Na2BaNCl (P4/mmm)

This crystal was derived from Na2BaNI (P4/mmm; itself a randomly generated crystal) by replacing I by Cl.

Method
The geometry is from PBEsol (VASP, 520 eV cutoff) under symmetry constraints. Values from the machine-learned potential PET-OMat-S and r2SCAN (VASP) follow a separate relaxation.

Computing times, on virtual CPUs of a shared server
Method | k-points | One run
PBEsol (VASP) | 7×7×7 | 78 s on 1 CPU
r2SCAN (VASP) | 7×7×7 | 3.4 min on 1 CPU
PET-OMat-S | n/a | under 1 s on 1 CPU
One run is the wall time to compute the 5-atom cell from scratch, at fixed geometry with those k-points, plus any analysis of its bands, orbitals and charges, which differs between methods.

A machine-learned potential finds that this structure, once disturbed, distorts and gains at least 10 meV per atom. The density of states is a broadened average over interpolated bands, and can be 20% or more from the value at the Fermi level itself.

Structure
{"space_group": "P4/mmm (No. 123)", "abc_angstrom": [4.683, 4.683, 5.449], "angles": [90, 90, 90], "sites": [["N", "1c", 0.5, 0.5, 0], ["Na", "2f", 0, 0.5, 0], ["Cl", "1b", 0, 0, 0.5], ["Ba", "1d", 0.5, 0.5, 0.5]]}

Stability
At 0 K, PET-OMat-S finds it unstable, with imaginary vibration at the zone centre (down to 28i cm⁻¹).

Properties
Formation energy (eV/atom): PBEsol gives −0.733, PET-OMat-S gives −0.781, r2SCAN gives −0.868
Volume per atom (Å³): PBEsol gives 23.90, PET-OMat-S gives 24.94, r2SCAN gives 24.49
Bulk modulus (GPa): PBEsol gives 31, PET-OMat-S gives 30
Density of states at E_F (states/eV per atom): PBEsol gives 0.29, r2SCAN gives 0.18
Shear modulus (GPa): PBEsol gives 21, PET-OMat-S gives 20
Highest phonon at Γ (cm⁻¹): PBEsol gives 385, PET-OMat-S gives 360

It has no band gap in PBEsol, and the states at the Fermi level are mainly N p.